Relaxed structures from a DFT study of P on N's site in InAl7N8 (Cm)

They can include metastable forms and reference structures, such as a clean host or a free molecule. Learned potentials proposed many of the starting structures, and made any amorphous part.

A periodic cell (Al28In4N31P, charge +5, atomic moments summing to 0.6 μB), relaxed in r2SCAN:
64
Lattice="-5.0701 6.3149 5.4776 5.0701 6.3149 -5.4776 -5.1002 6.3149 -5.4806" pbc="T T T"
Al -0.026 11.045 -8.208
N -0.575 9.42 -7.473
Al -2.421 9.301 -7.392
Al 2.379 9.445 -7.439
Al -2.495 12.608 -7.269
Al -2.613 15.72 -7.294
N -0.599 12.569 -7.19
Al -4.052 10.632 -6.095
N -2.966 6.334 -5.451
N -2.775 9.494 -5.452
In -0.23 9.57 -5.479
N -3.14 12.396 -5.455
N 2.307 9.393 -5.439
N -3.187 15.718 -5.441
Al -5.131 15.848 -5.395
In -5.145 6.57 -5.227
N -5.653 10.71 -4.7
N -0.384 7.751 -4.47
Al 1.763 7.753 -4.473
Al -2.467 7.851 -4.495
Al -2.588 14.14 -4.512
N -5.811 14.396 -4.389
N -5.807 17.314 -4.429
Al -2.361 11.064 -4.31
N -0.518 11.215 -4.319
Al -0.139 4.796 -2.839
Al -5.054 10.91 -2.765
N -3.197 4.718 -2.733
Al -5.007 7.779 -2.651
N -3.111 7.891 -2.7
N -3.162 10.994 -2.653
Al -5.062 14.126 -2.714
N -3.175 14.136 -2.702
N 1.859 7.804 -2.636
Al -0.063 7.89 -2.602
N 1.782 4.641 -2.497
Al 0.03 11.079 -2.539
N -5.799 9.352 -2.073
N -0.741 6.282 -1.95
N -5.685 12.52 -1.91
Al -2.62 6.281 -1.828
Al -2.497 9.449 -1.753
Al -7.607 12.58 -1.805
N -0.688 12.644 -1.77
N -0.591 9.466 -1.745
Al -2.575 12.579 -1.748
N -0.628 3.206 -1.643
In -5.131 9.395 -0.05
Al -5.179 12.495 -0.072
P -1.027 2.944 0.02
N -3.115 6.302 0.041
In -0.193 6.49 0.028
N -3.242 12.519 0.041
Al -5.062 6.333 0.105
N -3.026 9.445 0.051
Al -7.681 11.023 0.912
N -5.809 11.09 0.95
Al -2.678 4.784 1.024
Al -2.588 7.906 0.989
Al -2.569 11.004 0.964
N -5.783 7.754 1.074
N -3.137 4.696 2.81
Al -5.089 7.808 2.818
N -3.188 7.824 2.784

A periodic cell (Al28In4N31P, charge +1, atomic moments summing to 0.6 μB), relaxed in r2SCAN:
64
Lattice="-5.0701 6.3149 5.4776 5.0701 6.3149 -5.4776 -5.1002 6.3149 -5.4806" pbc="T T T"
Al 0.014 11.024 -8.157
N -0.718 9.452 -7.439
Al -2.605 9.429 -7.282
Al -2.504 12.622 -7.31
N -0.592 12.622 -7.306
Al -2.607 15.822 -7.269
Al -0.517 6.341 -5.466
In 0.016 9.425 -5.488
Al -5.101 9.492 -5.475
N -3.184 9.464 -5.479
N 2.129 9.484 -5.475
In -5.06 12.622 -5.498
N -2.956 12.622 -5.487
Al -0.032 12.624 -5.458
Al -5.085 15.754 -5.472
N -3.167 15.787 -5.462
Al -2.529 11.016 -4.596
Al -2.527 14.222 -4.589
Al -2.638 7.93 -4.491
N -5.758 10.939 -4.494
N -0.655 11.141 -4.505
N -5.753 14.307 -4.495
N -0.784 7.841 -4.423
N -5.665 8.027 -4.446
N -5.63 17.216 -4.444
Al 2.668 8.122 -4.325
Al -5.11 11.036 -2.752
N -3.183 10.991 -2.812
Al 0.006 11.037 -2.769
Al -5.108 14.209 -2.751
N -3.179 14.24 -2.795
N -3.171 4.708 -2.679
Al -0.017 4.745 -2.731
N 1.913 4.713 -2.676
Al -5.068 7.906 -2.681
N -3.187 7.905 -2.674
Al -0.03 7.881 -2.724
N 1.901 7.913 -2.644
Al -2.503 12.605 -2.143
N -0.694 6.309 -1.968
N -5.793 9.48 -1.962
N -0.641 12.625 -2.037
Al -7.66 12.624 -1.889
N -5.766 12.625 -1.89
Al -2.479 3.137 -1.84
N -0.573 3.141 -1.829
Al -2.58 6.309 -1.826
Al -2.483 9.478 -1.844
N -0.573 9.483 -1.82
N -3.15 6.309 0.013
N -2.94 9.448 0.001
In -5.052 9.508 -0.011
N -8.021 12.63 -0.004
P -3.243 12.633 -0.019
In -0.035 12.624 -0.035
Al -2.523 4.769 0.942
Al -2.52 7.854 0.94
N -5.725 7.794 0.972
Al -7.688 11.019 0.98
N -5.818 11.125 1.036
Al -2.362 10.82 1.119
N -3.171 4.731 2.734
Al -5.064 7.898 2.707
N -3.17 7.887 2.731

A periodic cell (Al56In8N63P), relaxed in r2SCAN:
128
Lattice="-10.1702 -6.3149 -0.003 10.1702 -6.3149 0.003 0.0301 -6.3149 10.9582" pbc="T T T"
N -2.958 -9.553 0.012
Al -0.007 -9.49 0.027
N 1.919 -9.469 0.017
In -5.066 -9.445 0.017
N -8.026 -6.315 0.004
Al -5.503 -6.315 0.037
P -3.222 -6.315 0.025
In -0.095 -6.314 0
N 2.064 -6.315 0.012
Al 5.05 -6.315 0.043
N 7.004 -6.315 0.03
In -5.066 -3.185 0.016
N 1.919 -3.161 0.016
N -2.958 -3.077 0.012
Al -0.007 -3.139 0.027
Al -2.534 -11.095 0.962
N -0.649 -10.952 1.021
Al 2.478 -11.017 0.988
N -0.585 -8.054 1.05
Al -7.692 -7.927 0.985
Al 2.531 -7.884 0.954
N 4.414 -7.786 1.012
Al 7.637 -7.849 0.965
N 4.414 -4.844 1.012
Al 2.531 -4.745 0.954
N -0.649 -1.677 1.021
Al -2.442 -8.112 1.089
N -5.847 -7.83 1.061
N -5.847 -4.799 1.061
N -0.584 -4.574 1.05
Al -2.442 -4.518 1.088
N -3.178 -11.076 2.768
Al 5.069 -11.062 2.765
Al -0.024 -11.034 2.775
N 1.879 -11.032 2.794
N -8.292 -7.912 2.791
Al -5.102 -7.883 2.762
N -3.181 -7.919 2.824
Al 0.026 -7.918 2.788
N 1.927 -7.912 2.781
Al 5.07 -7.874 2.755
N 6.993 -7.869 2.771
Al 10.146 -7.909 2.778
Al 5.07 -4.756 2.755
N -3.181 -4.711 2.823
Al 0.027 -4.711 2.788
N 1.928 -4.718 2.78
N -0.717 -9.472 3.537
N -5.791 -6.315 3.525
N 4.38 -6.315 3.528
N -0.716 -3.157 3.537
Al -2.498 -12.63 3.659
N -0.582 -12.629 3.674
Al 2.487 -12.63 3.662
Al -7.571 -9.47 3.661
N -5.658 -9.48 3.672
Al -2.603 -9.495 3.692
Al 2.599 -9.474 3.664
N 4.512 -9.465 3.675
Al 7.567 -9.45 3.694
Al -2.495 -6.315 3.656
N -0.57 -6.315 3.664
Al 2.499 -6.315 3.666
In -5.063 -12.63 5.479
N -2.95 -12.63 5.483
Al -0.001 -12.63 5.517
N 1.95 -12.629 5.514
In -10.138 -9.478 5.478
N -8.032 -9.472 5.488
Al -5.1 -9.473 5.519
N -3.151 -9.471 5.511
In 0.032 -9.467 5.481
N 2.138 -9.473 5.491
Al 5.071 -9.471 5.522
N 7.019 -9.474 5.513
In -5.063 -6.315 5.478
N -2.954 -6.315 5.49
Al -0.018 -6.315 5.519
N 1.935 -6.315 5.512
Al -2.514 -14.228 6.397
Al 2.575 -14.211 6.437
Al -7.611 -11.05 6.433
Al 7.638 -11.052 6.441
Al -2.514 -11.032 6.398
Al 2.575 -11.048 6.437
Al -2.532 -7.892 6.438
Al 2.559 -7.894 6.436
N -0.636 -14.101 6.484
N -0.637 -11.159 6.485
N -5.738 -10.939 6.489
N 4.449 -10.938 6.502
N -5.722 -8.006 6.499
N 4.433 -8.006 6.493
N -0.655 -7.782 6.491
N -0.655 -4.848 6.491
N -3.163 -14.251 8.173
Al 0.044 -14.209 8.217
N 1.947 -14.202 8.241
Al 5.09 -14.228 8.248
N -8.275 -11.057 8.231
Al 0.044 -11.052 8.218
N 1.947 -11.058 8.241
Al 10.158 -11.063 8.234
Al -5.084 -11.043 8.23
N -3.162 -11.009 8.173
Al 5.09 -11.032 8.248
N 7.006 -11.037 8.249
N -3.165 -7.908 8.246
Al -0.012 -7.883 8.231
N 1.895 -7.889 8.234
Al 5.086 -7.902 8.233
Al -2.483 -12.63 8.878
N -0.612 -12.63 8.94
N -5.765 -9.483 9.014
N 4.405 -9.462 9.018
N -0.696 -6.315 9.002
Al -2.479 -15.784 9.132
N -0.559 -15.781 9.142
Al 2.515 -15.795 9.133
Al -7.625 -12.63 9.086
N -5.738 -12.63 9.089
Al 2.591 -12.63 9.147
Al 7.581 -12.63 9.139
Al -2.479 -9.476 9.132
N -0.559 -9.478 9.143
Al 2.515 -9.465 9.133
N 4.518 -12.63 9.154
In -10.125 -12.63 10.946

A periodic cell (Al56In8N63P, charge +2), relaxed in r2SCAN:
128
Lattice="-10.1702 -6.3149 -0.003 10.1702 -6.3149 0.003 0.0301 -6.3149 10.9582" pbc="T T T"
N -2.901 -9.596 0.041
Al 0.006 -9.486 0.032
N 1.918 -9.451 0.02
In -5.012 -9.412 0.003
In 5.118 -9.438 0.004
In -0.032 -6.35 0.034
N -7.916 -6.347 0.02
N 2.099 -6.31 0.026
Al 5.083 -6.295 0.047
N 7.059 -6.349 0.048
Al -0.087 -3.232 0.002
N 1.885 -3.204 0.011
N -2.926 -3.132 0.049
P -3.453 -6.527 0.206
N -4.965 -7.434 0.85
Al -2.508 -11.128 0.996
Al -8.212 -7.959 0.965
Al 2.558 -7.871 0.972
Al 7.688 -7.884 0.986
N 4.44 -7.75 1.025
N 4.453 -4.786 1.007
Al 2.567 -4.748 0.966
N -0.491 -1.682 1.012
N -0.606 -10.952 1.055
Al 2.453 -10.926 1.051
N -0.535 -8.069 1.083
N -5.87 -4.715 1.06
Al -2.534 -4.599 1.148
N -0.674 -4.643 1.055
Al -2.347 -8.215 1.179
Al -0.043 -14.227 2.845
N -3.147 -11.083 2.795
Al -5.065 -11.045 2.756
Al -0.004 -11.047 2.819
N 1.892 -11.029 2.826
Al 5.057 -11.043 2.775
N -8.276 -7.907 2.791
Al 0.055 -7.928 2.83
N 1.952 -7.909 2.794
Al 5.089 -7.861 2.768
N 7.03 -7.882 2.778
Al -4.935 -7.81 2.77
Al 0.022 -4.726 2.791
N 1.932 -4.705 2.768
N -3.067 -7.938 2.908
N -3.199 -4.734 2.879
N -5.784 -6.321 3.497
N 4.402 -6.286 3.525
N -0.718 -3.171 3.542
Al -7.542 -9.465 3.649
N -0.683 -9.492 3.571
N -5.626 -9.411 3.604
Al -2.496 -12.641 3.693
N -0.578 -12.639 3.703
Al 2.505 -12.626 3.677
Al 2.61 -9.459 3.696
N 4.522 -9.453 3.689
Al 7.564 -9.465 3.726
Al -2.449 -6.321 3.714
N -0.538 -6.316 3.688
Al 2.514 -6.305 3.667
Al -2.557 -9.526 3.758
In -5.071 -12.628 5.489
N -2.96 -12.647 5.511
Al -0.003 -12.642 5.548
N 1.949 -12.634 5.517
In 5.104 -12.616 5.482
In -10.135 -9.478 5.492
N -8.025 -9.459 5.469
Al -5.09 -9.452 5.507
In 0.032 -9.495 5.527
N 2.133 -9.485 5.51
Al 5.072 -9.469 5.538
N 7.017 -9.48 5.538
N -2.96 -6.323 5.522
Al -0.003 -6.319 5.536
N 1.947 -6.312 5.516
N -3.148 -9.496 5.555
Al -2.526 -14.239 6.427
Al 2.571 -14.206 6.445
Al -2.533 -11.066 6.448
Al -7.609 -11.035 6.412
Al 2.554 -7.904 6.425
N -0.646 -14.109 6.514
N -0.656 -11.187 6.521
Al 2.564 -11.059 6.454
Al 7.633 -11.058 6.457
N -5.74 -10.916 6.466
N 4.44 -10.936 6.517
N -5.723 -7.996 6.497
N 4.422 -8.004 6.497
Al -2.534 -7.903 6.454
N -0.659 -7.79 6.495
N -0.659 -4.849 6.488
N -3.197 -14.291 8.205
Al 5.091 -14.221 8.244
N -8.287 -11.043 8.221
Al -5.109 -11.018 8.21
N -3.194 -11.05 8.241
Al 10.152 -11.05 8.216
Al -0.026 -7.913 8.224
N 1.876 -7.917 8.23
Al 5.059 -7.913 8.231
Al 0.013 -14.205 8.251
N 1.925 -14.186 8.254
Al 0 -11.096 8.25
N 1.913 -11.085 8.259
Al 5.092 -11.031 8.258
N 7.006 -11.05 8.269
N -3.163 -7.93 8.267
Al -2.606 -12.693 8.96
N -0.726 -12.652 9.031
Al -7.668 -12.641 8.981
N -5.782 -12.605 9.043
N -5.778 -9.47 9.015
N 4.382 -9.459 9.044
N -0.683 -6.324 8.979
Al 2.503 -15.779 9.133
Al 7.579 -12.646 9.138
Al -2.498 -9.499 9.145
N -0.584 -9.502 9.142
Al 2.496 -9.493 9.127
Al -2.469 -15.815 9.154
N -0.557 -15.794 9.159
Al 2.611 -12.633 9.156
N 4.537 -12.626 9.166
In 0.004 -18.879 10.901
Al -5.902 -12.492 10.908

A periodic cell (Al56In8N63P, charge +4), relaxed in r2SCAN:
128
Lattice="-10.1702 -6.3149 -0.003 10.1702 -6.3149 0.003 0.0301 -6.3149 10.9582" pbc="T T T"
Al 0.002 -9.5 0.004
N 1.936 -9.464 0.016
N -2.937 -9.403 0.037
N -7.949 -6.338 0.011
Al -5.851 -6.313 0.04
Al 5.035 -6.302 0.009
N -2.92 -3.481 0.04
N 1.899 -3.197 0.009
P -2.441 -5.239 0.158
Al 2.588 -4.756 0.938
N -0.788 -4.729 0.883
Al -2.517 -11.01 0.957
N -0.626 -10.983 0.991
Al 2.481 -10.982 1.02
Al -7.665 -7.995 0.996
N -0.609 -8.009 1.011
Al 2.603 -7.911 0.951
N -5.792 -7.829 1.041
N 4.502 -7.808 0.993
Al 7.567 -7.666 0.971
N 4.448 -4.839 1.004
N -0.776 -1.838 0.996
Al -2.437 -8.005 1.136
N -5.807 -4.821 1.079
Al -2.001 -3.603 1.823
N 1.945 -7.925 2.749
N 1.903 -4.745 2.728
Al 5.087 -4.749 2.749
N -3.162 -11.069 2.75
Al 5.098 -11.06 2.795
Al -0.017 -11.045 2.764
N 1.883 -11.034 2.795
N -8.309 -7.935 2.761
Al -5.106 -7.868 2.77
Al 0.041 -7.937 2.771
Al 5.052 -7.89 2.764
N 7.017 -7.944 2.751
N -3.189 -7.841 2.804
Al 0.052 -4.859 2.789
Al -0.024 -1.61 2.756
N -3.171 -4.615 2.956
N -0.827 -3.239 3.389
N -0.719 -9.479 3.497
N -5.793 -6.311 3.524
N 4.399 -6.315 3.508
N -0.584 -12.665 3.634
Al -7.571 -9.49 3.641
N -5.662 -9.476 3.649
Al -2.486 -12.612 3.66
Al 2.49 -12.633 3.66
Al -2.6 -9.466 3.672
Al 2.608 -9.478 3.676
N 4.534 -9.458 3.706
N -0.576 -6.357 3.664
Al -2.501 -6.266 3.693
Al 2.516 -6.341 3.656
Al 7.394 -9.413 3.973
N -8.075 -9.482 5.443
In -0.003 -3.191 5.428
N -2.963 -12.64 5.468
Al 0.007 -12.644 5.493
N 1.945 -12.643 5.495
In 5.099 -12.634 5.489
Al -5.1 -9.475 5.503
N -3.152 -9.454 5.482
In 0.034 -9.469 5.452
N 2.145 -9.475 5.491
N -2.962 -6.299 5.52
Al -0.014 -6.333 5.525
N 1.932 -6.32 5.489
In 5.093 -6.313 5.48
Al 5.007 -9.458 5.595
N 6.968 -9.428 5.714
Al -2.52 -11.026 6.345
Al 2.575 -14.225 6.408
N -0.643 -14.125 6.443
N -0.643 -11.172 6.446
Al -7.624 -11.05 6.403
Al 2.576 -11.064 6.422
Al -2.532 -7.89 6.431
Al 2.554 -7.892 6.43
Al -2.521 -14.162 6.492
Al 7.633 -11.061 6.502
N 4.441 -10.953 6.518
N -5.753 -10.936 6.471
N -5.723 -8.021 6.488
N 4.426 -7.97 6.538
N -0.656 -7.796 6.479
N -0.657 -4.853 6.482
N -3.178 -11.001 8.123
Al 0.076 -14.244 8.163
N 1.966 -14.213 8.22
N -8.262 -11.058 8.216
Al 0.083 -11.068 8.154
N 1.964 -11.068 8.23
Al -5.091 -11.029 8.198
Al 5.105 -11.025 8.249
Al -5.071 -7.917 8.229
Al 0.002 -7.886 8.2
N 1.904 -7.892 8.234
Al 0.003 -4.751 8.225
Al -5.065 -14.19 8.264
N -3.135 -14.139 8.319
N 7.024 -11.005 8.299
N -3.147 -7.921 8.276
N -0.555 -12.654 8.897
Al -2.4 -12.505 8.895
Al -7.622 -12.627 9.031
N -5.746 -9.483 9.01
Al -2.456 -9.513 9.046
N 4.421 -9.45 9.018
N -0.668 -6.332 9.017
N -0.539 -15.781 9.132
Al 2.529 -15.796 9.115
Al -2.448 -15.742 9.149
N -5.688 -12.603 9.141
Al 2.652 -12.641 9.086
N 4.554 -12.632 9.133
Al 7.603 -12.617 9.116
N -0.559 -9.503 9.084
Al 2.538 -9.477 9.099
In 0.163 -12.754 10.839
N 2.22 -12.645 10.949
Al 0.041 -9.513 10.852
In -5.02 -15.776 10.953
N 7.029 -12.566 10.958
In -5.05 -9.543 10.954
In 0.074 -6.368 10.953

A periodic cell (Al56In8N63P, charge +1, atomic moments summing to 0.6 μB), relaxed in r2SCAN:
128
Lattice="-10.1702 -6.3149 -0.003 10.1702 -6.3149 0.003 0.0301 -6.3149 10.9582" pbc="T T T"
N -2.954 -9.557 0.011
In -5.06 -9.466 0
Al -0.012 -9.486 0.02
N 1.918 -9.462 0.014
Al -5.767 -6.314 0.004
P -3.216 -6.314 0.036
In -0.07 -6.314 0.006
N 2.065 -6.315 0.007
Al 5.055 -6.315 0.037
N 7.009 -6.315 0.026
In -5.062 -3.164 0
N 1.918 -3.167 0.015
N -2.955 -3.073 0.011
Al -0.012 -3.142 0.02
Al -2.523 -11.104 0.957
N -0.632 -10.955 1.013
Al 2.483 -10.984 0.998
Al -7.686 -7.96 0.995
N -0.603 -8.046 1.044
Al 2.534 -7.88 0.955
N -5.811 -7.831 1.048
N 4.415 -7.782 1.009
Al 7.647 -7.84 0.96
N -5.812 -4.797 1.05
N 4.415 -4.847 1.008
Al 2.535 -4.75 0.954
N -0.604 -4.582 1.043
N -0.632 -1.673 1.013
Al -2.451 -8.146 1.113
Al -2.453 -4.483 1.114
N -3.175 -11.075 2.76
Al 5.073 -11.06 2.774
Al -0.021 -11.033 2.774
N 1.887 -11.031 2.788
N -8.283 -7.912 2.785
Al -5.097 -7.883 2.771
N -3.183 -7.918 2.829
Al 0.021 -7.914 2.789
N 1.921 -7.912 2.773
Al 5.07 -7.874 2.752
N 6.995 -7.869 2.764
Al 10.149 -7.91 2.776
Al 5.071 -4.755 2.752
N -3.184 -4.711 2.83
Al 0.022 -4.715 2.788
N 1.922 -4.717 2.772
N -0.718 -9.472 3.532
N -5.791 -6.315 3.519
N 4.378 -6.314 3.52
N -0.717 -3.156 3.531
Al -2.497 -12.63 3.654
N -0.578 -12.629 3.669
Al 2.489 -12.629 3.664
Al -7.575 -9.475 3.662
N -5.662 -9.478 3.666
Al -2.604 -9.499 3.695
Al 2.595 -9.468 3.666
N 4.508 -9.466 3.669
Al 7.567 -9.445 3.698
Al -2.494 -6.315 3.664
N -0.574 -6.314 3.663
Al 2.496 -6.315 3.659
N -2.953 -12.63 5.48
Al -0.005 -12.63 5.515
N 1.944 -12.63 5.51
In -10.145 -9.476 5.477
N -8.041 -9.468 5.484
Al -5.105 -9.47 5.514
N -3.156 -9.47 5.508
In 0.024 -9.47 5.48
N 2.129 -9.477 5.488
Al 5.065 -9.474 5.517
N 7.014 -9.475 5.511
In -5.067 -6.315 5.478
N -2.959 -6.315 5.491
Al -0.019 -6.315 5.518
N 1.932 -6.315 5.505
In 5.102 -6.315 5.476
Al -2.52 -14.231 6.388
Al 2.567 -14.208 6.434
Al 2.567 -11.051 6.434
Al 7.633 -11.053 6.438
Al -7.617 -11.047 6.418
Al -2.521 -11.029 6.389
Al -2.537 -7.892 6.435
Al 2.553 -7.897 6.421
N -0.644 -14.098 6.486
N -0.645 -11.162 6.487
N -5.744 -10.938 6.479
N 4.441 -10.94 6.499
N -5.729 -8.005 6.496
N 4.425 -8.007 6.482
N -0.66 -7.782 6.488
N -0.66 -4.848 6.488
N -3.175 -14.26 8.168
Al 0.026 -14.21 8.219
N 1.93 -14.194 8.24
Al 5.09 -14.223 8.241
Al 0.026 -11.051 8.22
N 1.929 -11.067 8.24
Al 10.157 -11.06 8.226
N -8.275 -11.049 8.222
Al -5.092 -11.026 8.213
N -3.175 -11 8.169
Al 5.09 -11.036 8.241
N 7.007 -11.039 8.248
N -3.164 -7.906 8.246
Al -0.014 -7.884 8.224
N 1.895 -7.896 8.226
Al 5.078 -7.919 8.216
Al -2.528 -12.63 8.829
Al -7.637 -12.63 9.033
N -0.664 -12.63 8.962
N -5.773 -9.478 9.008
N 4.397 -9.467 9.011
N -0.68 -6.315 9.006
Al -2.479 -15.791 9.128
N -0.562 -15.783 9.141
Al 2.509 -15.785 9.127
N -5.727 -12.63 9.071
Al 2.595 -12.63 9.141
Al 7.589 -12.63 9.139
Al -2.48 -9.468 9.128
N -0.562 -9.477 9.141
Al 2.509 -9.476 9.126
N 4.518 -12.629 9.151
In -10.085 -12.629 10.939
N -7.908 -12.63 10.951

A periodic cell (Al56In8N63P, charge +3, atomic moments summing to 0.6 μB), relaxed in r2SCAN:
128
Lattice="-10.1702 -6.3149 -0.003 10.1702 -6.3149 0.003 0.0301 -6.3149 10.9582" pbc="T T T"
Al 0.026 -9.49 0.035
In -5.01 -9.442 0.009
N 1.931 -9.45 0.024
In 5.11 -9.432 0.002
N -7.921 -6.351 0.027
In -0.002 -6.356 0.039
N 2.114 -6.31 0.029
N 7.063 -6.343 0.048
N 1.894 -3.207 0.014
N -2.93 -3.119 0.036
N -2.898 -9.593 0.052
Al 5.087 -6.298 0.051
P -3.504 -6.606 0.277
N -4.962 -7.417 0.837
Al -2.501 -11.135 1.004
Al -8.233 -7.962 0.971
Al 2.571 -7.872 0.978
Al 7.694 -7.869 0.983
N 4.449 -7.751 1.032
Al 2.574 -4.752 0.97
N 4.458 -4.793 1.02
N -0.663 -4.647 1.045
N -0.481 -1.687 1.01
N -0.601 -10.948 1.061
Al 2.451 -10.922 1.059
N -0.517 -8.071 1.089
N -5.864 -4.718 1.055
Al -2.49 -4.525 1.137
Al -2.31 -8.264 1.218
Al -5.06 -11.054 2.769
N -3.141 -11.087 2.801
Al 0.001 -11.049 2.826
N 1.898 -11.033 2.833
Al 5.044 -11.047 2.771
N -8.279 -7.914 2.797
Al 0.078 -7.931 2.839
N 1.967 -7.911 2.8
Al 5.092 -7.864 2.774
N 7.035 -7.888 2.775
Al -4.94 -7.834 2.798
N -3.201 -4.763 2.831
Al 0.029 -4.734 2.796
N 1.934 -4.71 2.768
Al -0.045 -14.231 2.85
N -3.07 -7.947 2.912
N -5.782 -6.332 3.49
N 4.408 -6.292 3.533
N -0.725 -3.182 3.537
N -0.682 -9.49 3.57
N -5.628 -9.421 3.611
Al -2.492 -12.646 3.701
N -0.576 -12.642 3.708
Al 2.502 -12.634 3.681
Al -7.546 -9.472 3.655
Al 2.617 -9.462 3.702
N 4.532 -9.461 3.693
Al 7.562 -9.464 3.726
Al -2.437 -6.333 3.716
N -0.533 -6.321 3.687
Al 2.521 -6.306 3.675
Al -2.553 -9.537 3.771
In -5.073 -12.624 5.497
N -2.961 -12.645 5.522
N 1.951 -12.634 5.521
In 5.102 -12.615 5.485
In -10.137 -9.474 5.492
N -8.028 -9.457 5.473
Al -5.094 -9.451 5.516
In 0.038 -9.49 5.529
N 2.139 -9.483 5.513
Al 5.068 -9.472 5.545
N 7.015 -9.481 5.543
N -2.96 -6.316 5.514
Al 0.004 -6.318 5.539
N 1.953 -6.311 5.521
Al 0 -12.64 5.554
N -3.151 -9.489 5.558
Al -2.524 -14.235 6.431
Al 2.571 -14.205 6.448
Al -2.529 -11.053 6.438
Al -7.609 -11.032 6.414
Al 2.559 -7.903 6.427
N -0.65 -14.108 6.525
N -0.655 -11.183 6.526
Al 2.568 -11.058 6.456
Al 7.64 -11.059 6.46
N -5.74 -10.914 6.473
N 4.443 -10.937 6.525
N -5.723 -7.992 6.499
N 4.431 -8.004 6.508
Al -2.531 -7.894 6.453
N -0.657 -7.787 6.495
N -0.656 -4.847 6.491
Al 5.095 -14.212 8.244
Al 0.017 -11.08 8.249
N -8.28 -11.037 8.224
Al -5.112 -11.007 8.213
N -3.192 -11.029 8.244
Al 10.16 -11.046 8.217
Al -0.02 -7.904 8.221
N 1.883 -7.914 8.233
Al 5.053 -7.902 8.243
N -3.194 -14.26 8.256
Al 0.025 -14.206 8.254
N 1.93 -14.181 8.26
N 1.923 -11.081 8.263
Al 5.099 -11.028 8.263
N 7.014 -11.034 8.274
N -3.159 -7.915 8.264
Al -2.556 -12.64 8.905
Al -7.671 -12.636 8.978
N -0.713 -12.641 9.041
N -5.772 -9.461 9.015
N -0.678 -6.318 8.978
Al 2.511 -15.773 9.134
N -5.775 -12.596 9.055
Al 7.584 -12.636 9.137
Al -2.491 -9.473 9.135
N -0.58 -9.494 9.14
Al 2.502 -9.488 9.129
N 4.391 -9.45 9.056
Al -2.454 -15.815 9.168
N -0.548 -15.789 9.166
Al 2.622 -12.629 9.16
N 4.545 -12.62 9.172
In 0 -18.875 10.9
Al -5.942 -12.483 10.905
Al -0.037 -9.544 10.947

A periodic cell (Al56In8N63P, charge +6), relaxed in r2SCAN:
128
Lattice="-10.1702 -6.3149 -0.003 10.1702 -6.3149 0.003 0.0301 -6.3149 10.9582" pbc="T T T"
N 2.016 -9.499 0.009
N -7.908 -6.357 0.044
Al 5.041 -6.375 0.023
N 7.026 -6.365 0.011
Al -5.882 -6.299 0.006
N 2.115 -6.337 0.012
In -5.039 -3.17 0.005
N -2.897 -3.151 0.025
N 1.95 -3.217 0.009
N -2.982 -9.266 0.226
P -3.415 -7.663 0.874
Al -2.703 -11.203 0.975
Al 2.548 -10.971 1.041
N -0.772 -10.805 1.042
Al -8.256 -7.959 0.977
Al 2.584 -7.893 0.968
Al 7.711 -7.884 0.971
N 4.463 -7.811 1.027
N -5.111 -7.699 0.958
N 4.455 -4.899 1.049
N -5.757 -4.823 1.049
Al 2.545 -4.803 0.985
N -0.597 -4.626 1.038
N -0.444 -1.645 0.993
N -0.352 -8.049 1.061
Al -2.393 -4.481 1.162
Al -1.602 -9.135 1.692
N -3.093 -7.927 2.607
N -3.172 -11.06 2.784
Al 0.003 -11.06 2.81
N 1.882 -11.025 2.793
N -8.265 -7.922 2.811
N 2.032 -7.91 2.815
Al 5.108 -7.893 2.766
N 7.054 -7.886 2.755
Al 0.198 -7.805 2.831
Al -5.082 -4.764 2.774
N -3.163 -4.779 2.789
Al 5.062 -4.775 2.798
Al 0.068 -4.708 2.8
N 1.961 -4.725 2.786
Al -0.033 -14.225 2.85
Al -5.139 -7.891 2.85
N -0.813 -9.418 3.438
N -5.793 -6.329 3.514
N 4.439 -6.331 3.55
N -0.712 -3.172 3.533
Al -2.491 -12.66 3.698
N -0.583 -12.616 3.681
Al 2.486 -12.628 3.688
Al -7.566 -9.488 3.684
N -5.624 -9.475 3.676
Al 2.654 -9.473 3.691
N 4.561 -9.494 3.678
Al 7.577 -9.465 3.719
Al -2.405 -6.286 3.672
N -0.518 -6.297 3.677
Al 2.568 -6.31 3.7
Al -2.714 -9.566 3.838
In -5.065 -12.642 5.514
N -2.951 -12.634 5.513
Al 0.001 -12.63 5.543
N 1.939 -12.632 5.513
In 5.106 -12.626 5.494
In -10.129 -9.475 5.494
N -8.019 -9.47 5.495
In 0.023 -9.46 5.472
N 2.117 -9.485 5.48
Al 5.085 -9.481 5.535
N 7.029 -9.485 5.531
N -2.95 -6.329 5.46
Al 0.025 -6.303 5.542
N 1.962 -6.314 5.519
Al -5.144 -9.472 5.58
N -3.187 -9.463 5.583
Al -2.516 -14.239 6.411
Al 2.57 -14.201 6.446
Al -7.604 -11.051 6.434
Al 2.57 -11.061 6.434
Al 7.65 -11.054 6.45
Al -2.528 -11.05 6.438
Al 2.564 -7.906 6.419
N -0.647 -14.097 6.507
N -0.657 -11.147 6.479
N -5.732 -10.952 6.516
N 4.447 -10.942 6.501
N -5.729 -7.99 6.512
N 4.436 -8.022 6.502
Al -2.52 -7.87 6.457
N -0.649 -7.779 6.477
N -0.652 -4.847 6.492
Al 0.055 -14.203 8.221
Al 5.108 -14.22 8.245
N -8.262 -11.051 8.242
Al 0.04 -11.058 8.21
N 1.93 -11.085 8.237
Al -5.091 -11.039 8.248
Al 5.098 -11.046 8.232
Al 10.175 -11.047 8.211
Al -0.002 -7.885 8.216
N 1.897 -7.898 8.226
Al 5.068 -7.905 8.231
N -3.18 -14.235 8.264
N 1.943 -14.203 8.256
N -3.168 -11.038 8.265
N 7.021 -11 8.305
N -3.142 -7.906 8.255
Al -2.468 -12.641 8.811
Al -7.633 -12.642 9.011
N -0.666 -12.632 9
N -5.724 -9.476 9.015
N 4.38 -9.467 8.981
N -0.672 -6.3 8.999
Al 2.571 -15.79 9.105
N -5.709 -12.637 9.121
Al 2.619 -12.638 9.137
Al 7.594 -12.629 9.112
Al -2.458 -9.466 9.123
N -0.551 -9.483 9.122
Al 2.482 -9.489 9.082
N -0.555 -15.775 9.159
Al -2.451 -15.748 9.156
N 4.542 -12.626 9.156
In -0.001 -18.799 10.922
Al 0.196 -15.747 10.88
In 4.905 -9.562 10.924
Al 0.004 -9.525 10.919
In 0.028 -12.642 10.956
